Relaxed structures from a DFT study of CO adsorbed on Ni/Si-terminated NiSi(111) precovered with 13.0 Si per nm²

They can include metastable forms and reference structures, such as a clean host or a free molecule. Learned potentials proposed many of the starting structures, and made any amorphous part.

A slab (CNi42OSi63), relaxed in rev-vdW-DF2 with the first 51 atoms held:
107
Lattice="12.2077 0 0 -3.6401 9.4845 0 0 0 27.5" pbc="T T F"
Si 10.925 0.632 6
Si 5.643 3.794 6
Si 0.36 6.955 6
Ni 10.224 2.833 6.214
Ni 4.942 5.995 6.214
Ni -0.341 9.156 6.214
Si 5.426 0.475 6.349
Si 0.144 3.637 6.349
Si 7.069 6.798 6.349
Si 1.746 1.488 6.425
Si 8.671 4.65 6.425
Si 3.389 7.811 6.425
Ni 3.874 2.291 6.56
Ni -1.409 5.453 6.56
Ni 5.516 8.614 6.56
Si 8.455 1.331 6.774
Si 3.172 4.492 6.774
Si -2.11 7.654 6.774
Ni 6.365 2.25 7.511
Ni 1.083 5.412 7.511
Ni 8.008 8.573 7.511
Ni -0.119 1.743 7.78
Ni 6.806 4.905 7.78
Ni 1.523 8.066 7.78
Si 9.998 2.662 8.517
Si 4.716 5.824 8.517
Si -0.567 8.985 8.517
Ni 2.372 1.702 8.731
Ni 9.297 4.863 8.731
Ni 4.015 8.025 8.731
Si 6.102 0.357 8.942
Si 4.499 2.505 8.866
Si 0.82 3.518 8.942
Si -0.783 5.667 8.866
Si 7.745 6.68 8.942
Si 6.142 8.828 8.866
Ni 8.229 1.16 9.077
Ni 2.947 4.321 9.077
Ni -2.336 7.483 9.077
Si 0.603 0.2 9.291
Si 7.528 3.361 9.291
Si 2.246 6.522 9.291
Ni 10.721 1.119 10.028
Ni 5.438 4.28 10.028
Ni 0.156 7.441 10.028
Ni 4.236 0.612 10.296
Ni -1.046 3.773 10.296
Ni 5.879 6.934 10.296
Si 2.147 1.531 11.033
Si 9.072 4.692 11.033
Si 3.789 7.854 11.033
Ni 6.701 0.571 11.236
Ni 1.403 3.739 11.284
Si 3.554 4.525 11.347
Ni 8.326 6.895 11.274
Si -1.743 7.648 11.346
Si 8.84 1.34 11.353
Si 5.194 2.383 11.501
Si -0.113 5.55 11.495
Si 6.821 8.708 11.485
Ni 7.305 3.168 11.64
Ni 0.37 0.014 11.653
Ni 2.012 6.337 11.656
Si 1.342 8.545 11.732
Si -0.315 2.232 11.797
Si 6.614 5.385 11.801
Ni 9.751 3.098 12.53
Ni 4.509 6.293 12.523
Ni -0.788 9.409 12.487
Ni 3.308 2.634 12.77
Ni -2.007 5.765 12.796
Ni 4.95 8.935 12.778
Si 6.543 0.245 13.587
Si 1.285 3.41 13.683
Si 8.18 6.556 13.682
Si 9.472 1.18 13.939
Si 4.204 4.37 13.875
Ni 0.474 5.635 13.948
Si -1.065 7.492 13.887
Ni 7.412 8.816 13.93
Si 1.093 0.206 13.97
Ni -0.547 1.904 14.049
Ni 5.776 2.483 14.036
Si 2.805 6.569 14.03
Ni 1.129 8.165 13.954
Si 8.001 3.416 14.053
Ni 6.366 5.094 14.074
Si 3.965 0.95 14.181
Si -1.385 4.159 14.303
Si 5.506 7.352 14.349
Si 6.537 1.232 15.946
Si 0.771 2.246 15.927
Si 8.181 7.86 15.914
Si 2.316 8.453 15.905
Si 1.055 4.637 15.978
Si 0.336 7.015 16.047
Si 11.024 0.689 16.088
Si 9.269 4.029 16.106
Si 5.454 4.161 16.137
Si 3.363 5.178 16.076
Si 7.453 5.552 16.104
Si -1.694 8.324 16.101
Si 2.814 1.083 16.203
Si 8.842 1.722 16.198
Si 4.289 7.318 16.444
C 5.223 2.356 16.56
O 4.02 1.968 17.114

A slab (CNi42OSi63), relaxed in rev-vdW-DF2 with the first 51 atoms held:
107
Lattice="12.2077 0 0 -3.6401 9.4845 0 0 0 27.5" pbc="T T F"
Si 10.925 0.632 6
Si 5.643 3.794 6
Si 0.36 6.955 6
Ni 10.224 2.833 6.214
Ni 4.942 5.995 6.214
Ni -0.341 9.156 6.214
Si 5.426 0.475 6.349
Si 0.144 3.637 6.349
Si 7.069 6.798 6.349
Si 1.746 1.488 6.425
Si 8.671 4.65 6.425
Si 3.389 7.811 6.425
Ni 3.874 2.291 6.56
Ni -1.409 5.453 6.56
Ni 5.516 8.614 6.56
Si 8.455 1.331 6.774
Si 3.172 4.492 6.774
Si -2.11 7.654 6.774
Ni 6.365 2.25 7.511
Ni 1.083 5.412 7.511
Ni 8.008 8.573 7.511
Ni -0.119 1.743 7.78
Ni 6.806 4.905 7.78
Ni 1.523 8.066 7.78
Si 9.998 2.662 8.517
Si 4.716 5.824 8.517
Si -0.567 8.985 8.517
Ni 2.372 1.702 8.731
Ni 9.297 4.863 8.731
Ni 4.015 8.025 8.731
Si 6.102 0.357 8.942
Si 4.499 2.505 8.866
Si 0.82 3.518 8.942
Si -0.783 5.667 8.866
Si 7.745 6.68 8.942
Si 6.142 8.828 8.866
Ni 8.229 1.16 9.077
Ni 2.947 4.321 9.077
Ni -2.336 7.483 9.077
Si 0.603 0.2 9.291
Si 7.528 3.361 9.291
Si 2.246 6.522 9.291
Ni 10.721 1.119 10.028
Ni 5.438 4.28 10.028
Ni 0.156 7.441 10.028
Ni 4.236 0.612 10.296
Ni -1.046 3.773 10.296
Ni 5.879 6.934 10.296
Si 2.147 1.531 11.033
Si 9.072 4.692 11.033
Si 3.789 7.854 11.033
Ni 6.692 0.58 11.277
Si 8.837 1.338 11.348
Ni 1.409 3.741 11.279
Si 3.554 4.5 11.349
Ni 8.335 6.903 11.278
Si -1.728 7.662 11.349
Si 5.189 2.388 11.483
Si -0.094 5.549 11.483
Si 6.832 8.711 11.483
Ni 0.383 0.01 11.661
Ni 7.308 3.172 11.662
Ni 2.026 6.332 11.661
Si -0.298 2.224 11.763
Si 6.627 5.386 11.763
Si 1.345 8.546 11.762
Ni 9.794 3.104 12.512
Ni 4.512 6.266 12.514
Ni -0.77 9.429 12.513
Ni 3.31 2.589 12.779
Ni -1.974 5.75 12.78
Ni 4.952 8.912 12.778
Si 6.576 0.214 13.667
Si 1.295 3.375 13.67
Si 8.217 6.538 13.665
Si 9.504 1.163 13.862
Si 4.222 4.326 13.862
Si -1.059 7.488 13.858
Ni -0.539 1.882 13.998
Ni 5.81 2.478 13.96
Ni 6.386 5.048 14
Ni 0.527 5.637 13.959
Ni 1.104 8.207 13.997
Ni 7.449 8.799 13.958
Si 1.165 0.244 14.052
Si 8.088 3.406 14.052
Si 2.807 6.566 14.054
Si 3.917 0.992 14.306
Si -1.361 4.152 14.301
Si 5.558 7.317 14.305
Si 6.426 1.433 15.94
Si 0.64 2.24 15.931
Si 1.141 4.593 15.943
Si 7.553 5.409 15.939
Si 8.073 7.76 15.938
Si 2.278 8.566 15.932
Si 10.939 0.668 16.06
Si 8.778 1.773 16.069
Si 5.651 3.832 16.059
Si 3.492 4.944 16.066
Si 0.37 6.995 16.053
Si -1.789 8.11 16.06
Si 9.447 4.029 16.244
Si 2.542 0.876 16.271
Si 4.177 7.197 16.265
C -2.151 6.258 18.953
O -1.33 5.867 19.634

A slab (CNi42OSi63), relaxed in rev-vdW-DF2 with the first 51 atoms held:
107
Lattice="12.2077 0 0 -3.6401 9.4845 0 0 0 27.5" pbc="T T F"
Si 10.925 0.632 6
Si 5.643 3.794 6
Si 0.36 6.955 6
Ni 10.224 2.833 6.214
Ni 4.942 5.995 6.214
Ni -0.341 9.156 6.214
Si 5.426 0.475 6.349
Si 0.144 3.637 6.349
Si 7.069 6.798 6.349
Si 1.746 1.488 6.425
Si 8.671 4.65 6.425
Si 3.389 7.811 6.425
Ni 3.874 2.291 6.56
Ni -1.409 5.453 6.56
Ni 5.516 8.614 6.56
Si 8.455 1.331 6.774
Si 3.172 4.492 6.774
Si -2.11 7.654 6.774
Ni 6.365 2.25 7.511
Ni 1.083 5.412 7.511
Ni 8.008 8.573 7.511
Ni -0.119 1.743 7.78
Ni 6.806 4.905 7.78
Ni 1.523 8.066 7.78
Si 9.998 2.662 8.517
Si 4.716 5.824 8.517
Si -0.567 8.985 8.517
Ni 2.372 1.702 8.731
Ni 9.297 4.863 8.731
Ni 4.015 8.025 8.731
Si 6.102 0.357 8.942
Si 4.499 2.505 8.866
Si 0.82 3.518 8.942
Si -0.783 5.667 8.866
Si 7.745 6.68 8.942
Si 6.142 8.828 8.866
Ni 8.229 1.16 9.077
Ni 2.947 4.321 9.077
Ni -2.336 7.483 9.077
Si 0.603 0.2 9.291
Si 7.528 3.361 9.291
Si 2.246 6.522 9.291
Ni 10.721 1.119 10.028
Ni 5.438 4.28 10.028
Ni 0.156 7.441 10.028
Ni 4.236 0.612 10.296
Ni -1.046 3.773 10.296
Ni 5.879 6.934 10.296
Si 2.147 1.531 11.033
Si 9.072 4.692 11.033
Si 3.789 7.854 11.033
Ni 6.696 0.579 11.271
Si 8.839 1.338 11.348
Ni 1.408 3.746 11.268
Si 3.554 4.498 11.344
Ni 8.323 6.899 11.322
Si -1.736 7.654 11.355
Si 5.192 2.385 11.477
Si -0.109 5.55 11.498
Si 6.824 8.709 11.467
Ni 0.378 0.006 11.64
Ni 7.31 3.164 11.646
Ni 2.02 6.336 11.666
Si -0.294 2.226 11.756
Si 6.631 5.377 11.786
Si 1.345 8.548 11.752
Ni 9.799 3.104 12.508
Ni 4.512 6.25 12.509
Ni -0.767 9.432 12.503
Ni 3.31 2.589 12.759
Ni -1.994 5.761 12.814
Ni 4.947 8.907 12.775
Si 6.565 0.196 13.649
Si 1.296 3.401 13.655
Si 8.23 6.512 13.826
Si 9.513 1.162 13.853
Ni 5.811 2.456 13.934
Si 4.226 4.308 13.866
Si -1.063 7.505 13.862
Ni 7.42 8.806 13.865
Si 1.132 0.24 13.977
Ni -0.525 1.903 13.986
Si 8.089 3.366 14.046
Ni 6.389 5.042 14.037
Ni 0.513 5.65 13.966
Si 2.787 6.572 14.033
Ni 1.098 8.207 13.981
Si 3.901 1.002 14.304
Si -1.385 4.153 14.322
Si 5.579 7.303 14.29
Si 6.453 1.381 15.918
Si 0.757 2.229 15.888
Si 1.116 4.588 15.944
Si 8.17 8.013 15.88
Si 10.987 0.788 16.026
Si -1.72 8.306 16.047
Si 2.217 8.556 15.953
Si 8.799 1.75 16.074
Si 5.567 3.645 16.069
Si 3.475 4.866 16.07
Si 7.445 5.103 16.061
Si 0.325 6.997 16.055
Si 4.086 7.137 16.152
Si 9.486 3.978 16.322
Si 2.745 1.01 16.419
C 7.323 6.746 17.096
O 7.073 6.885 18.273

A slab (CNi42OSi63), relaxed in rev-vdW-DF2 with the first 51 atoms held:
107
Lattice="12.2077 0 0 -3.6401 9.4845 0 0 0 27.5" pbc="T T F"
Si 10.925 0.632 6
Si 5.643 3.794 6
Si 0.36 6.955 6
Ni 10.224 2.833 6.214
Ni 4.942 5.995 6.214
Ni -0.341 9.156 6.214
Si 5.426 0.475 6.349
Si 0.144 3.637 6.349
Si 7.069 6.798 6.349
Si 1.746 1.488 6.425
Si 8.671 4.65 6.425
Si 3.389 7.811 6.425
Ni 3.874 2.291 6.56
Ni -1.409 5.453 6.56
Ni 5.516 8.614 6.56
Si 8.455 1.331 6.774
Si 3.172 4.492 6.774
Si -2.11 7.654 6.774
Ni 6.365 2.25 7.511
Ni 1.083 5.412 7.511
Ni 8.008 8.573 7.511
Ni -0.119 1.743 7.78
Ni 6.806 4.905 7.78
Ni 1.523 8.066 7.78
Si 9.998 2.662 8.517
Si 4.716 5.824 8.517
Si -0.567 8.985 8.517
Ni 2.372 1.702 8.731
Ni 9.297 4.863 8.731
Ni 4.015 8.025 8.731
Si 6.102 0.357 8.942
Si 4.499 2.505 8.866
Si 0.82 3.518 8.942
Si -0.783 5.667 8.866
Si 7.745 6.68 8.942
Si 6.142 8.828 8.866
Ni 8.229 1.16 9.077
Ni 2.947 4.321 9.077
Ni -2.336 7.483 9.077
Si 0.603 0.2 9.291
Si 7.528 3.361 9.291
Si 2.246 6.522 9.291
Ni 10.721 1.119 10.028
Ni 5.438 4.28 10.028
Ni 0.156 7.441 10.028
Ni 4.236 0.612 10.296
Ni -1.046 3.773 10.296
Ni 5.879 6.934 10.296
Si 2.147 1.531 11.033
Si 9.072 4.692 11.033
Si 3.789 7.854 11.033
Ni 6.692 0.58 11.277
Si 8.837 1.339 11.349
Ni 1.409 3.741 11.277
Si 3.554 4.499 11.348
Ni 8.334 6.902 11.279
Si -1.728 7.661 11.349
Si 5.189 2.388 11.483
Si -0.093 5.549 11.483
Si 6.831 8.711 11.483
Ni 0.383 0.009 11.661
Ni 7.308 3.171 11.661
Ni 2.025 6.333 11.662
Si -0.298 2.224 11.762
Si 6.627 5.385 11.763
Si 1.344 8.547 11.764
Ni 9.795 3.106 12.513
Ni 4.511 6.265 12.512
Ni -0.771 9.428 12.514
Ni 3.309 2.589 12.778
Ni -1.973 5.751 12.779
Ni 4.951 8.912 12.78
Si 6.574 0.214 13.664
Si 1.293 3.376 13.667
Si 8.22 6.536 13.67
Si 9.506 1.164 13.858
Si 4.221 4.325 13.863
Si -1.06 7.487 13.861
Ni -0.538 1.883 13.997
Ni 5.807 2.476 13.958
Ni 6.386 5.043 13.998
Ni 0.528 5.639 13.96
Ni 1.103 8.21 14
Ni 7.452 8.799 13.959
Si 1.165 0.243 14.054
Si 8.09 3.405 14.051
Si 2.805 6.567 14.051
Si 3.915 0.994 14.306
Si -1.366 4.154 14.306
Si 5.565 7.313 14.3
Si 6.431 1.437 15.938
Si 0.636 2.243 15.931
Si 1.144 4.594 15.94
Si 7.565 5.401 15.931
Si 8.066 7.754 15.943
Si 2.269 8.571 15.94
Si 10.935 0.672 16.053
Si 8.776 1.788 16.06
Si 5.657 3.829 16.06
Si 3.496 4.932 16.07
Si 0.368 6.993 16.059
Si -1.791 8.105 16.066
Si 4.161 7.189 16.24
Si 2.535 0.873 16.266
Si 9.468 4.038 16.272
C 4.721 9.392 18.943
O 5.526 9.001 19.642

A slab (CNi42OSi63), relaxed in rev-vdW-DF2 with the first 51 atoms held:
107
Lattice="12.2077 0 0 -3.6401 9.4845 0 0 0 27.5" pbc="T T F"
Si 10.925 0.632 6
Si 5.643 3.794 6
Si 0.36 6.955 6
Ni 10.224 2.833 6.214
Ni 4.942 5.995 6.214
Ni -0.341 9.156 6.214
Si 5.426 0.475 6.349
Si 0.144 3.637 6.349
Si 7.069 6.798 6.349
Si 1.746 1.488 6.425
Si 8.671 4.65 6.425
Si 3.389 7.811 6.425
Ni 3.874 2.291 6.56
Ni -1.409 5.453 6.56
Ni 5.516 8.614 6.56
Si 8.455 1.331 6.774
Si 3.172 4.492 6.774
Si -2.11 7.654 6.774
Ni 6.365 2.25 7.511
Ni 1.083 5.412 7.511
Ni 8.008 8.573 7.511
Ni -0.119 1.743 7.78
Ni 6.806 4.905 7.78
Ni 1.523 8.066 7.78
Si 9.998 2.662 8.517
Si 4.716 5.824 8.517
Si -0.567 8.985 8.517
Ni 2.372 1.702 8.731
Ni 9.297 4.863 8.731
Ni 4.015 8.025 8.731
Si 6.102 0.357 8.942
Si 4.499 2.505 8.866
Si 0.82 3.518 8.942
Si -0.783 5.667 8.866
Si 7.745 6.68 8.942
Si 6.142 8.828 8.866
Ni 8.229 1.16 9.077
Ni 2.947 4.321 9.077
Ni -2.336 7.483 9.077
Si 0.603 0.2 9.291
Si 7.528 3.361 9.291
Si 2.246 6.522 9.291
Ni 10.721 1.119 10.028
Ni 5.438 4.28 10.028
Ni 0.156 7.441 10.028
Ni 4.236 0.612 10.296
Ni -1.046 3.773 10.296
Ni 5.879 6.934 10.296
Si 2.147 1.531 11.033
Si 9.072 4.692 11.033
Si 3.789 7.854 11.033
Ni 6.689 0.574 11.265
Ni 1.412 3.743 11.284
Ni 8.327 6.894 11.287
Si -1.732 7.662 11.349
Si 8.845 1.329 11.361
Si 3.558 4.516 11.35
Si 5.166 2.385 11.466
Si -0.095 5.554 11.481
Si 6.827 8.709 11.489
Ni 7.295 3.144 11.598
Ni 0.382 0.006 11.656
Ni 2.025 6.339 11.66
Si -0.301 2.219 11.762
Si 6.619 5.378 11.795
Si 1.338 8.548 11.764
Ni 9.786 3.103 12.531
Ni 4.506 6.281 12.527
Ni -0.778 9.43 12.52
Ni 3.304 2.606 12.778
Ni -1.985 5.759 12.786
Ni 4.943 8.934 12.789
Si 6.562 0.239 13.657
Si 1.308 3.384 13.682
Si 8.215 6.54 13.701
Si 7.929 3.404 13.845
Si 9.512 1.173 13.907
Ni 5.754 2.489 13.924
Si 4.199 4.352 13.882
Si -1.058 7.491 13.865
Ni -0.528 1.883 14.004
Ni 0.551 5.655 13.958
Ni 1.103 8.227 14.006
Ni 7.455 8.805 13.965
Si 1.163 0.231 14.061
Ni 6.365 5.085 14.065
Si 2.814 6.606 14.062
Si 3.889 1 14.31
Si -1.28 4.159 14.267
Si 5.549 7.353 14.325
Si 6.427 1.474 15.911
Si 0.68 2.247 15.919
Si 9.339 4.023 16.03
Si 1.127 4.609 15.959
Si 7.481 5.504 16.033
Si 8.086 7.819 15.972
Si 2.253 8.617 15.958
Si 10.98 0.681 16.088
Si 8.795 1.721 16.124
Si 5.629 3.847 16.07
Si 3.477 4.967 16.094
Si 0.375 7.012 16.061
Si -1.776 8.128 16.076
Si 2.576 0.888 16.313
Si 4.144 7.23 16.262
C 10.193 4.307 17.686
O -1.654 4.428 18.775
